Relaxed structures from a DFT study of interstitial Ta in GaAl7N8 (Cm)

They can include metastable forms and reference structures, such as a clean host or a free molecule. Learned potentials proposed many of the starting structures, and made any amorphous part.

A periodic cell (Al28Ga4N32Ta, charge +3, atomic moments summing to 1.4 μB), relaxed in r2SCAN:
65
Lattice="-5.0094 -6.2314 -5.3961 5.0094 -6.2314 5.3961 -5.0098 -6.2314 5.3975" pbc="T T T"
Al -5.136 -7.632 -2.667
N -4.335 -9.301 -1.949
N -4.4 -6.178 -1.806
Al -2.505 -6.165 -1.773
Al -2.324 -9.321 -1.593
N -6.823 -12.194 -0.161
Al -4.903 -12.318 -0.077
N -1.973 -12.439 -0.017
N -6.927 -9.295 -0.036
Ga -4.992 -9.295 -0.006
Al -4.945 -6.238 -0.015
N -1.929 -6.172 0.026
N -1.989 -3.075 -0.044
N -1.831 -9.322 0.129
N -4.339 -10.863 0.892
Al -2.46 -10.885 0.938
N 0.633 -10.871 0.913
Al -7.511 -10.819 0.887
N 0.637 -7.759 0.919
N -4.343 -7.74 0.894
Al -2.462 -7.742 0.942
Al -2.528 -4.63 0.885
N 0.66 -4.532 0.932
N 0.572 -1.622 0.927
Al 1.427 -3.054 1.738
N -1.977 -13.991 2.664
N -6.889 -10.888 2.669
Al -4.998 -10.873 2.656
N -1.875 -10.891 2.706
Al 0.012 -10.867 2.68
Al 0.005 -7.763 2.691
Al -4.998 -7.748 2.657
N -1.891 -7.75 2.74
Al -0.101 -4.741 2.729
N -1.929 -4.618 2.653
Al -4.908 -13.974 2.815
N -6.798 -13.998 2.935
N -4.426 -9.312 3.54
Al -2.529 -9.339 3.543
N 0.642 -9.314 3.508
Al 2.517 -9.31 3.524
N -4.419 -6.196 3.545
Al -2.539 -6.17 3.529
N -4.405 -15.567 3.628
Al -2.518 -15.557 3.588
N -4.356 -12.379 3.579
Al -2.488 -12.423 3.578
N 0.637 -6.207 3.552
Al 2.523 -6.207 3.562
Al -5.147 -9.296 5.23
N -1.831 -12.55 5.334
N -1.913 -9.499 5.329
Ga 0.07 -9.404 5.312
Ga -5.007 -18.667 5.381
Al -4.951 -15.55 5.443
Ga -5.008 -12.433 5.386
Al -2.332 -11.081 6.206
Al -2.486 -14.016 6.285
N 0.599 -10.93 6.317
Al 2.437 -7.754 6.267
Ta -1.96 -7.658 6.267
N 0.434 -7.712 6.31
N -1.878 -13.975 8.062
Al 0.014 -10.856 8.095
N -1.935 -10.812 8.056

A periodic cell (Al28Ga4N32Ta, charge +1, atomic moments summing to 1.3 μB), relaxed in r2SCAN:
65
Lattice="-5.0094 -6.2314 -5.3961 5.0094 -6.2314 5.3961 -5.0098 -6.2314 5.3975" pbc="T T T"
Al -4.888 -7.851 -2.743
Al -7.488 -9.381 -1.823
N -4.319 -9.331 -1.795
N -4.455 -6.242 -1.835
Al -2.532 -6.243 -1.838
Al -2.473 -3.133 -1.844
Al -2.445 -9.331 -1.743
N -1.948 -12.487 0.029
N -6.976 -9.335 -0.023
Ga -5.033 -9.315 -0.024
N -1.885 -9.341 0.041
N -2.101 -6.26 -0.005
Al -4.993 -6.239 -0.01
N -1.918 -3.146 -0.038
Ga -0.197 -6.298 0.052
Al -0.058 -3.041 0.07
Al -7.518 -10.914 0.85
N -4.408 -10.906 0.814
Al -2.523 -10.911 0.894
N 0.623 -10.87 0.881
N -4.428 -7.756 0.927
Al -2.552 -7.811 0.9
N 0.604 -7.838 0.916
Al -2.528 -4.674 0.901
N 0.666 -1.541 0.881
N 0.819 -4.412 1.122
Al -5.077 -10.975 2.529
N -1.743 -14.213 2.573
Al -4.956 -14.058 2.61
N -6.935 -10.935 2.649
N -1.826 -7.707 2.639
N -6.874 -14.024 2.69
N -1.865 -10.875 2.701
Al 0.045 -10.891 2.652
Al -5.014 -7.781 2.693
Al 0.065 -7.77 2.682
N -1.867 -4.685 2.678
Al 0.045 -4.644 2.756
N -4.061 -12.53 3.043
Al -2.199 -12.662 3.325
N 0.644 -9.355 3.513
N -4.37 -9.328 3.55
Al -2.374 -9.19 3.485
N -4.37 -15.567 3.586
N -4.34 -6.256 3.557
Al 2.523 -6.255 3.633
Al -2.456 -6.216 3.585
N 0.635 -6.23 3.581
Ta -3.562 -11.084 4.524
Ga 0.019 -9.387 5.329
Al -4.995 -15.575 5.385
N -1.916 -12.442 5.364
N -1.957 -9.387 5.353
N -1.873 -6.238 5.375
Al 0.028 -6.247 5.36
N 0.604 -7.822 6.214
Al -2.522 -14.004 6.273
N 0.582 -10.944 6.324
Al -2.47 -7.786 6.273
Al 2.485 -7.833 6.253
Al -2.286 -10.843 6.563
N -1.9 -14.014 8.082
Al 0.093 -10.915 8.145
N -1.773 -10.915 8.274
Ga 0.003 -12.45 10.776

A periodic cell (Al28Ga4N32Ta, charge +5), relaxed in r2SCAN:
65
Lattice="-5.0094 -6.2314 -5.3961 5.0094 -6.2314 5.3961 -5.0098 -6.2314 5.3975" pbc="T T T"
Al -5.197 -7.7 -2.66
N -4.315 -9.36 -1.972
N -4.393 -6.259 -1.87
Al -2.508 -6.243 -1.863
Al -2.258 -9.357 -1.589
Al -0.345 -3.128 -0.23
N -6.786 -12.365 -0.077
Al -4.874 -12.307 -0.099
Al -4.872 -6.406 -0.1
N -6.945 -9.359 -0.031
Ga -5.015 -9.356 0.02
N -2.009 -6.256 -0.027
Ga -0.043 -6.255 -0.017
N -2.179 -3.125 -0.047
N -1.814 -9.357 0.13
Al 0.074 -9.356 0.081
Al -7.496 -10.924 0.879
N -4.336 -10.891 0.909
N 0.634 -10.931 0.914
N -4.337 -7.822 0.91
N 0.634 -7.781 0.913
Al -2.583 -4.734 0.888
N 0.422 -4.551 0.899
N 0.431 -1.699 0.892
Al -2.469 -10.904 0.959
Al -2.469 -7.81 0.959
N -6.898 -14.106 2.661
N -2.025 -14.027 2.675
N -6.895 -10.934 2.664
Al -5.009 -10.912 2.662
N -1.903 -10.911 2.749
Al -0.017 -10.928 2.671
Al -5.01 -7.802 2.661
N -1.904 -7.803 2.75
Al -0.018 -7.788 2.67
Al -0.195 -4.787 2.74
N -2.032 -4.687 2.678
Al -4.92 -14.024 2.811
Al 2.472 -9.357 3.449
N 0.604 -9.357 3.459
N 0.616 -6.226 3.526
Al 2.501 -6.242 3.533
N -4.436 -15.587 3.649
Al -2.548 -15.587 3.607
N -4.407 -12.438 3.581
Al -2.526 -12.442 3.614
N -4.46 -9.356 3.575
Al -2.553 -9.358 3.595
N -4.409 -6.275 3.581
Al -2.529 -6.272 3.616
N -1.777 -12.578 5.32
Ga 0.283 -9.354 5.277
N 3.005 -6.228 5.369
Ga 4.967 -6.222 5.38
N -1.949 -9.356 5.481
Al -1.546 -11.062 6.225
Al -1.552 -7.647 6.228
Al -2.486 -14.023 6.272
N 0.433 -10.992 6.303
N 0.434 -7.718 6.303
Al 2.424 -7.749 6.284
Ta -3.477 -9.362 6.927
N -1.887 -14.012 8.057
N -1.89 -10.841 8.056
Al 0.091 -10.918 8.208

A periodic cell (Al56Ga8N64Ta, charge +5), relaxed in r2SCAN:
129
Lattice="-10.0192 -6.2314 0.0014 10.0192 -6.2314 -0.0014 -0.0004 -6.2314 10.7936" pbc="T T T"
Ga -0.016 -12.448 0.031
Ga -5.014 -9.347 0.01
N -1.924 -9.347 0.003
Al -0.026 -9.347 0.008
N -6.91 -6.227 0.006
Al -5.015 -6.243 0.021
Ga -0.016 -6.245 0.031
N 3.109 -6.235 0.004
Al 5.004 -6.219 0.02
N 3.052 -3.115 0.013
Ga 4.995 -9.347 0.073
N -1.839 -3.115 0.146
Al 0.072 -3.115 0.096
Al -2.505 -10.897 0.908
N 0.614 -10.862 0.916
Al 2.505 -10.911 0.903
Al -7.499 -7.778 0.913
N -4.391 -7.754 0.917
Al -2.505 -7.796 0.908
N 0.615 -7.831 0.915
Al 2.505 -7.782 0.903
N 5.633 -7.757 0.909
N -4.386 -4.705 0.911
N 0.631 -4.663 0.933
Al 2.52 -4.684 0.912
N 5.628 -4.708 0.916
N 0.632 -1.567 0.933
Al 7.519 -7.764 0.952
Al -2.5 -4.698 0.953
N -1.895 -10.896 2.726
Al 0.002 -10.917 2.673
N 3.13 -10.915 2.689
N -6.902 -7.799 2.704
Al -5.015 -7.781 2.668
N -1.895 -7.799 2.726
Al 0.002 -7.777 2.673
N 3.13 -7.78 2.689
Al 5.02 -7.786 2.702
N 8.103 -7.785 2.718
Al -5 -4.677 2.704
N -1.916 -4.679 2.72
Al -0.023 -4.67 2.681
N 3.117 -4.665 2.703
Al 5.004 -4.682 2.667
Al -0.023 -1.562 2.681
N 0.627 -12.471 3.546
Al -7.59 -9.347 3.536
N 0.653 -9.348 3.501
Al 2.564 -9.347 3.54
N 0.627 -6.224 3.546
Al -2.494 -12.464 3.594
Al 2.516 -12.47 3.556
N -4.416 -9.347 3.561
Al -2.527 -9.347 3.574
N 5.573 -9.347 3.61
Al 7.492 -9.347 3.603
N -4.39 -6.249 3.576
Al -2.494 -6.231 3.594
Al 2.516 -6.224 3.557
N 5.63 -6.213 3.575
N 0.562 -3.116 3.553
Al -5.283 -9.347 5.153
N -1.809 -12.565 5.348
Al 0.108 -12.646 5.289
Ga 0.307 -9.347 5.306
N -1.809 -6.13 5.349
Al 0.107 -6.049 5.289
N 3.009 -12.478 5.398
Ga 4.969 -12.428 5.365
N -7.059 -9.348 5.362
N 2.987 -9.347 5.415
Al 4.977 -9.347 5.397
N 8.025 -9.347 5.406
Ga 9.969 -9.347 5.395
Ga 4.969 -6.265 5.365
N 3.009 -6.217 5.399
N -1.938 -9.347 5.493
Al -2.529 -14.033 6.307
Al 2.466 -14.037 6.316
Al -1.548 -11.056 6.252
N 0.44 -10.986 6.323
Al -7.553 -10.889 6.318
Al 2.498 -10.939 6.319
N 5.581 -10.888 6.322
Al 7.49 -10.892 6.305
N -4.547 -10.785 6.314
N -4.547 -7.909 6.314
Al 2.498 -7.755 6.32
N 5.581 -7.805 6.322
N 0.44 -7.708 6.324
Al -1.548 -7.639 6.253
N 0.609 -14.032 6.351
N 0.609 -4.662 6.351
Ta -3.456 -9.347 6.955
Al -0.036 -17.123 8.113
N -1.931 -14.003 8.093
Al -0.036 -14.034 8.113
N 3.044 -14.032 8.117
N -6.976 -10.893 8.119
N 3.051 -10.912 8.101
Al 4.977 -10.89 8.104
N 8.088 -10.923 8.092
N -1.891 -10.837 8.084
N -1.892 -7.858 8.084
N 3.051 -7.782 8.101
Al 4.977 -7.804 8.104
Al 4.857 -13.917 8.193
Al -5.162 -11.009 8.194
Al 0.095 -10.911 8.228
Al 0.094 -7.782 8.229
N -4.273 -9.347 8.85
Al -2.516 -15.578 9
N 0.547 -15.578 9.007
Al 2.42 -15.578 9.017
Al -7.539 -12.459 9.036
N -4.436 -12.473 8.998
Al -2.539 -12.482 8.999
N 0.6 -12.486 8.982
Al 2.48 -12.465 9.034
N 5.583 -12.452 8.997
Al 7.48 -12.443 8.998
Al 2.524 -9.346 9.026
N 5.599 -9.347 8.953
N 0.6 -6.207 8.982
N 0.597 -9.347 9.053
Al -2.264 -9.347 9.225
N 3.073 -15.579 10.774
N -1.967 -12.452 10.785
N 8.052 -12.473 10.784

A periodic cell (Al28Ga4N32Ta, charge +5), relaxed in r2SCAN:
65
Lattice="-5.0094 -6.2314 -5.3961 5.0094 -6.2314 5.3961 -5.0098 -6.2314 5.3975" pbc="T T T"
Al -4.956 -7.861 -2.779
Al -7.291 -9.5 -1.911
N -4.449 -9.377 -1.876
Al -2.561 -9.36 -1.854
N -4.612 -6.187 -1.861
Al -2.619 -6.201 -1.899
Ga -4.932 -9.447 -0.057
N -6.988 -9.253 -0.056
N -6.921 -12.43 -0.015
N -1.977 -12.444 0.026
Ga -0.041 -12.441 0.002
Al -0.225 -9.453 0.024
N -2.062 -9.343 -0.032
N -2.271 -6.22 -0.036
Al -4.772 -6.148 0.027
N -1.923 -3.099 0.035
Al -0.023 -3.104 -0.001
Ga -0.4 -6.019 0.082
N 0.417 -7.757 0.818
N -4.443 -10.96 0.944
Al -7.531 -10.88 0.869
Al -2.565 -10.924 0.91
N 0.616 -10.835 0.858
Al -2.615 -7.823 0.932
Al -2.602 -4.591 0.904
N 0.581 -4.647 0.896
N 0.582 -1.572 0.872
N -4.596 -7.771 0.966
Al -5.212 -14.009 2.534
N -1.809 -10.78 2.617
Al 0.095 -10.72 2.604
N -1.865 -4.76 2.616
N -7.049 -14.006 2.661
N -6.972 -10.877 2.687
Al -5.067 -10.875 2.697
N -1.956 -7.789 2.677
Al -0.042 -7.753 2.709
Al 0.03 -4.728 2.667
N -1.925 -14.018 2.765
Al -4.904 -7.768 2.908
Al -1.602 -12.322 3.474
N 0.649 -9.262 3.544
N -4.561 -12.502 3.628
N -4.407 -9.394 3.62
Al -2.521 -9.353 3.589
Al 2.524 -9.301 3.625
Al -2.489 -6.237 3.598
N 0.597 -6.234 3.576
Al 2.493 -6.22 3.617
N -4.362 -6.148 3.588
N -4.371 -15.43 3.652
Ta -3.518 -13.781 4.634
N -1.908 -12.534 5.344
N -1.979 -9.357 5.374
Ga -0.049 -9.299 5.35
Al -0.018 -6.232 5.364
Al -2.553 -7.773 6.219
Al -2.532 -10.897 6.283
N 0.554 -10.844 6.346
Al 2.46 -7.765 6.294
N 0.578 -7.741 6.294
Al -1.572 -14.04 6.464
N -1.913 -10.898 8.083
Al -0.028 -10.889 8.107
N -1.789 -13.991 8.228

A periodic cell (Al56Ga8N64Ta, charge +5), relaxed in r2SCAN:
129
Lattice="-10.0192 -6.2314 0.0014 10.0192 -6.2314 -0.0014 -0.0004 -6.2314 10.7936" pbc="T T T"
N -1.899 -9.35 0.007
Ga -5.005 -9.339 0.003
Al 0.001 -9.348 0.005
N 3.082 -9.329 0.011
Al -4.994 -6.233 0.004
Ga -0.012 -6.216 0.019
N 3.126 -6.233 0.02
N 8.076 -6.228 0.015
N -1.9 -3.113 0.018
Al -2.499 -10.89 0.888
N 0.671 -10.866 0.88
Al 2.55 -10.896 0.878
Al -7.488 -7.783 0.876
N -4.4 -7.753 0.933
Al -2.504 -7.797 0.906
N 0.594 -7.819 0.927
Al 2.472 -7.779 0.879
Al 7.52 -7.784 0.885
N 5.644 -7.745 0.917
N -4.392 -4.686 0.941
Al -2.503 -4.692 0.86
Al 2.526 -4.675 0.894
N 5.637 -4.71 0.942
N 0.637 -4.634 0.908
N 0.632 -1.59 0.888
N -1.806 -10.799 2.647
Al 0.1 -10.722 2.595
Al 4.876 -7.784 2.556
N -1.856 -4.789 2.638
Al 0.046 -4.747 2.649
Al 0.118 -1.653 2.628
Al -5.017 -10.878 2.686
N 3.111 -10.875 2.721
N -6.951 -7.776 2.705
Al -5.025 -7.783 2.694
N -1.924 -7.804 2.707
Al -0.032 -7.771 2.698
N 3.064 -7.782 2.698
Al -5.012 -4.696 2.686
N 3.119 -4.697 2.708
N 8.148 -7.819 2.767
Al -1.569 -12.349 3.478
Al 7.733 -9.532 3.481
N 0.635 -3.168 3.529
N 0.434 -12.433 3.552
Al 2.502 -12.446 3.56
Al -7.466 -9.367 3.586
N -4.448 -9.351 3.613
Al -2.537 -9.334 3.595
N 0.627 -9.292 3.59
Al 2.484 -9.321 3.606
Al -2.516 -6.282 3.604
N 5.553 -6.272 3.648
N -4.424 -6.213 3.584
N 0.569 -6.242 3.61
Al 2.441 -6.227 3.579
N 5.703 -9.223 3.671
Ta 6.562 -7.576 4.653
N 8.054 -9.279 5.347
Ga 0.102 -3.233 5.327
N -1.88 -12.547 5.356
N 2.902 -12.468 5.397
Ga 4.945 -12.482 5.407
Al 0.251 -12.4 5.429
N -6.973 -9.351 5.415
N -1.992 -9.363 5.393
Al -5.039 -9.309 5.41
Ga -0.049 -9.319 5.405
N 3.041 -9.345 5.408
Al -0.036 -6.254 5.403
N -1.94 -6.215 5.397
N 2.899 -6.216 5.412
Ga -5.306 -12.239 5.531
Al 4.854 -9.471 5.474
Al 2.492 -14.047 6.342
Al -2.524 -10.884 6.326
N 0.594 -10.892 6.35
N 5.59 -10.891 6.329
Al 7.486 -10.918 6.322
N -4.411 -10.834 6.344
N -4.44 -7.804 6.327
Al -2.531 -7.779 6.316
N 0.563 -7.759 6.332
Al 2.428 -7.798 6.34
N 5.523 -7.775 6.25
N 0.558 -4.724 6.343
N 0.443 -14.018 6.364
Al -7.592 -10.88 6.36
Al 2.474 -10.883 6.356
Al -1.535 -14.067 6.472
Al -5.028 -14.014 8.149
N 3.075 -14.019 8.108
Al 4.997 -14.012 8.115
N -6.905 -10.907 8.101
Al -5.014 -10.886 8.143
N -1.905 -10.922 8.088
Al -0.008 -10.887 8.133
N 3.12 -10.886 8.105
Al 5.009 -10.902 8.133
N 8.105 -10.891 8.092
Al 9.998 -10.914 8.132
N -1.922 -7.781 8.1
Al -0.027 -7.784 8.113
N 3.11 -7.789 8.09
N -1.778 -14.019 8.227
Al 0.136 -14.016 8.319
N 5.648 -9.33 8.943
Al -2.485 -15.582 9.021
N 0.64 -15.62 9.03
Al 2.53 -15.597 9.018
Al -7.508 -12.463 9.002
N -4.404 -12.462 8.984
Al -2.507 -12.461 9.003
N 5.597 -12.457 9.002
Al 7.501 -12.461 8.996
N 0.671 -12.411 8.996
Al 2.554 -12.434 9.022
N -4.385 -9.335 8.964
Al -2.491 -9.339 8.996
N 0.588 -9.335 8.992
Al 2.49 -9.339 9
N 0.62 -6.234 8.954
Ga -10.012 -12.455 10.779
N -6.893 -12.456 10.793
N -1.959 -12.47 10.787
Al 5.019 -12.447 10.788
Al 0.011 -9.353 10.776
Ga -5.003 -9.34 10.781
N 3.069 -9.348 10.79

A periodic cell (Al28Ga4N32Ta, charge +5), relaxed in r2SCAN:
65
Lattice="-5.0094 -6.2314 -5.3961 5.0094 -6.2314 5.3961 -5.0098 -6.2314 5.3975" pbc="T T T"
Al -4.134 -7.648 -2.62
N -4.38 -9.347 -1.913
Al -2.491 -3.115 -1.806
Al -2.352 -9.348 -1.699
N -4.315 -6.121 -1.733
Al -2.411 -6.064 -1.723
N -1.953 -12.489 0.044
Ga -0.016 -12.474 0.03
N -6.943 -12.399 -0.045
Al -5.067 -12.404 -0.034
N -7.007 -9.348 0.001
Ga -5.066 -9.348 -0.017
N -1.954 -6.206 0.045
Ga -0.016 -6.222 0.029
N -1.923 -9.348 0.069
Al -0.044 -9.348 0.098
N -2.043 -3.116 0.124
Al -7.529 -10.886 0.928
N -4.406 -10.93 0.868
Al -2.522 -10.917 0.903
N 0.611 -10.897 0.93
N -4.406 -7.765 0.867
Al -2.523 -7.779 0.904
N 0.611 -7.798 0.931
Al -2.789 -4.797 0.857
N 0.634 -4.578 0.949
N 0.634 -1.655 0.949
Ta -0.991 -3.116 1.8
N -2.028 -14.136 2.647
N -2.031 -4.562 2.648
N -7.09 -13.967 2.733
Al -5.111 -13.98 2.746
N -1.873 -10.966 2.673
N -6.865 -10.855 2.702
Al -4.984 -10.89 2.652
Al 0.011 -10.913 2.695
Al -4.985 -7.806 2.652
Al 0.012 -7.783 2.695
N -1.873 -7.729 2.673
Al 0.875 -4.815 2.776
N -4.296 -9.348 3.444
Al -2.401 -9.348 3.396
N -4.641 -15.58 3.625
N -4.426 -12.455 3.565
Al -2.52 -12.478 3.574
N 0.604 -9.348 3.565
N -4.428 -6.24 3.565
Al -2.521 -6.219 3.576
Al 2.598 -6.4 3.673
N 0.693 -6.342 3.663
Al -2.789 -15.58 3.757
Al -4.137 -9.348 5.213
N -2.115 -9.347 5.329
Ga -0.069 -9.348 5.341
N -1.934 -12.528 5.35
Al -0.058 -12.523 5.362
Al -2.34 -10.984 6.241
Al -2.341 -7.711 6.242
Al -2.52 -14.041 6.324
N 0.375 -10.947 6.331
N 0.374 -7.749 6.331
Al 2.22 -7.668 6.25
N -1.856 -14.07 8.097
N -2.081 -10.961 8.127
Al -0.102 -10.947 8.142

A periodic cell (Al56Ga8N64Ta, charge +5), relaxed in r2SCAN:
129
Lattice="-10.0192 -6.2314 0.0014 10.0192 -6.2314 -0.0014 -0.0004 -6.2314 10.7936" pbc="T T T"
N -1.949 -9.347 0.003
N -1.935 -3.115 0.107
Al 7.327 -7.657 0.813
Al -2.692 -4.806 0.814
Al -2.547 -10.881 0.901
N 0.582 -10.889 0.925
Al 2.474 -10.886 0.896
N -4.497 -7.757 0.92
Al -2.547 -7.814 0.901
N 0.582 -7.804 0.925
Al 2.474 -7.808 0.896
N 5.528 -7.753 0.905
Al -7.354 -7.718 0.854
N -4.491 -4.709 0.906
Al 2.666 -4.745 0.853
N 5.522 -4.705 0.918
N 0.647 -4.587 0.952
N 0.647 -1.644 0.952
Ta -0.933 -3.116 1.803
N 8.074 -7.883 2.643
N -1.945 -4.58 2.644
N -1.937 -10.912 2.689
Al -0.025 -10.881 2.699
N 3.115 -10.865 2.676
Al 4.98 -10.892 2.694
Al -5.007 -7.756 2.718
N -1.937 -7.783 2.689
Al -0.025 -7.813 2.699
N 3.115 -7.83 2.675
Al 4.98 -7.802 2.694
N -7.058 -7.732 2.728
N 2.962 -4.732 2.726
Al 5.012 -4.707 2.717
Al -9.132 -7.645 2.787
Al 0.887 -4.818 2.786
N 5.627 -6.254 3.55
N 0.674 -3.116 3.501
Al -2.49 -12.452 3.606
N -4.511 -9.347 3.588
Al -2.542 -9.347 3.599
N 0.597 -9.347 3.552
Al 2.485 -9.347 3.596
N 5.528 -9.347 3.614
N -4.393 -6.209 3.551
Al -2.49 -6.242 3.607
N 0.685 -12.348 3.658
Al 2.597 -12.281 3.701
Al -7.316 -9.347 3.69
Al 2.596 -6.413 3.701
N 0.685 -6.346 3.657
Al 7.331 -9.347 3.763
Ga -0.005 -15.578 5.423
Ga -4.97 -12.468 5.429
N -1.895 -12.476 5.381
Al 0.004 -12.456 5.415
N 3.105 -12.458 5.44
N -6.881 -9.347 5.447
Al -4.972 -9.347 5.444
N -1.968 -9.347 5.382
Ga -0.006 -9.346 5.392
N 3.076 -9.347 5.399
Al 4.963 -9.347 5.432
N 8.085 -9.347 5.413
Ga -4.97 -6.225 5.429
N -1.895 -6.217 5.381
Al 0.004 -6.238 5.415
N 3.105 -6.235 5.439
Al -2.489 -14.012 6.319
N 0.628 -13.991 6.302
Al 2.525 -14.016 6.329
Al -7.495 -10.909 6.33
N -4.369 -10.876 6.329
Al -2.483 -10.904 6.303
N 0.611 -10.941 6.312
Al 2.497 -10.905 6.305
N 5.65 -10.858 6.308
Al 7.53 -10.913 6.317
N -4.369 -7.818 6.328
Al -2.483 -7.789 6.303
N 0.611 -7.752 6.312
Al 2.498 -7.788 6.305
N 5.65 -7.835 6.308
N 0.628 -4.702 6.302
Al -4.977 -13.999 8.075
N -1.894 -14.019 8.095
Al 0.003 -14.021 8.096
N 3.118 -14.036 8.104
Al -10.016 -10.904 8.097
N -6.902 -10.89 8.106
Al -5.003 -10.897 8.098
N -1.879 -10.902 8.113
Al 0.009 -10.916 8.072
N 3.155 -10.943 8.067
Al 5.042 -10.926 8.074
N 8.125 -10.907 8.094
Al -5.002 -7.797 8.098
N -1.879 -7.792 8.113
Al 0.009 -7.778 8.072
N 3.155 -7.751 8.067
Al 2.621 -9.347 8.788
N 0.704 -9.347 8.852
N 5.612 -9.347 8.941
Al -2.489 -15.578 8.98
N 0.57 -15.578 8.993
Al 2.47 -15.579 8.979
N -4.407 -12.457 8.987
Al -2.514 -12.471 8.956
Al 2.515 -12.482 8.962
N 5.612 -12.469 8.985
Al 7.505 -12.454 8.955
Al -7.505 -12.444 8.964
N 0.62 -12.449 8.968
N -4.362 -9.347 8.974
Al -2.477 -9.347 8.967
N 0.62 -6.245 8.968
Al 0.876 -9.347 10.614
Al -5.045 -12.455 10.743
Al 4.974 -12.471 10.741
N 2.903 -9.347 10.73
Ga 5.033 -9.347 10.746
Al -0.024 -15.579 10.786
N 3.007 -15.579 10.779
Ga 4.929 -15.578 10.754
N -1.985 -12.491 10.778
Ga -0.039 -12.484 10.775
N 3.09 -12.498 10.766
N -6.929 -12.428 10.768
N 8.034 -12.435 10.777
Ga 9.98 -12.441 10.773

A periodic cell (Al28Ga4N32Ta, charge +2, atomic moments summing to 2.1 μB), relaxed in r2SCAN:
65
Lattice="-5.0094 -6.2314 -5.3961 5.0094 -6.2314 5.3961 -5.0098 -6.2314 5.3975" pbc="T T T"
Al -5.046 -7.803 -2.682
N -4.402 -9.342 -1.844
Al -2.64 -6.276 -1.763
N -4.511 -6.239 -1.768
Al -2.514 -9.339 -1.748
Ta -0.825 -4.571 -0.665
Ga -0.021 -12.483 0.035
N -6.884 -12.414 0.026
N -6.944 -9.379 0.023
Al -0.013 -9.388 0.038
Ga -5.012 -9.338 -0.026
N -1.905 -9.32 0.041
Al -5.042 -6.274 0.039
N -2.292 -3.171 0.037
N -2.163 -6.169 0.057
N -4.336 -10.935 0.806
Al -7.529 -10.901 0.931
Al -2.461 -10.911 0.875
N 0.604 -10.896 0.95
Al -2.542 -7.766 0.926
N 0.697 -7.973 1.034
N -4.447 -7.785 0.97
N 0.749 -4.665 1.006
N 0.733 -1.473 1.024
Al -2.772 -4.679 1.06
Al -4.889 -10.906 2.497
N -1.926 -14.046 2.711
N -1.916 -10.923 2.685
Al -0.037 -10.931 2.701
N -1.926 -7.763 2.709
Al -0.057 -7.781 2.733
N -1.946 -4.67 2.741
Al -0.036 -4.669 2.722
N -6.899 -14 2.798
Al -5.02 -14.012 2.772
N -6.918 -10.889 2.754
Al -5.022 -7.801 2.764
Al -2.425 -9.352 3.518
Al -2.526 -15.581 3.633
Al -2.445 -12.474 3.574
N -4.366 -12.413 3.573
N -4.359 -9.389 3.599
N 0.459 -9.357 3.579
Al 2.323 -9.279 3.605
N -4.396 -6.251 3.61
Al -2.509 -6.225 3.641
N 0.572 -6.244 3.588
Al 2.472 -6.246 3.644
N -4.424 -15.567 3.651
N -1.975 -12.518 5.426
N -2.114 -9.312 5.434
Ga -0.02 -9.324 5.443
N 3.046 -6.275 5.431
Al 0.005 -6.229 5.372
Ga -4.49 -12.659 5.524
Al -4.103 -9.228 5.505
Al 2.445 -7.816 6.331
Al -2.409 -14.112 6.379
Al -2.336 -10.959 6.417
N 0.362 -10.949 6.402
N 0.524 -7.731 6.369
Al -2.378 -7.647 6.416
N -1.907 -14.031 8.168
N -1.915 -10.913 8.216
Al -0.05 -10.912 8.225
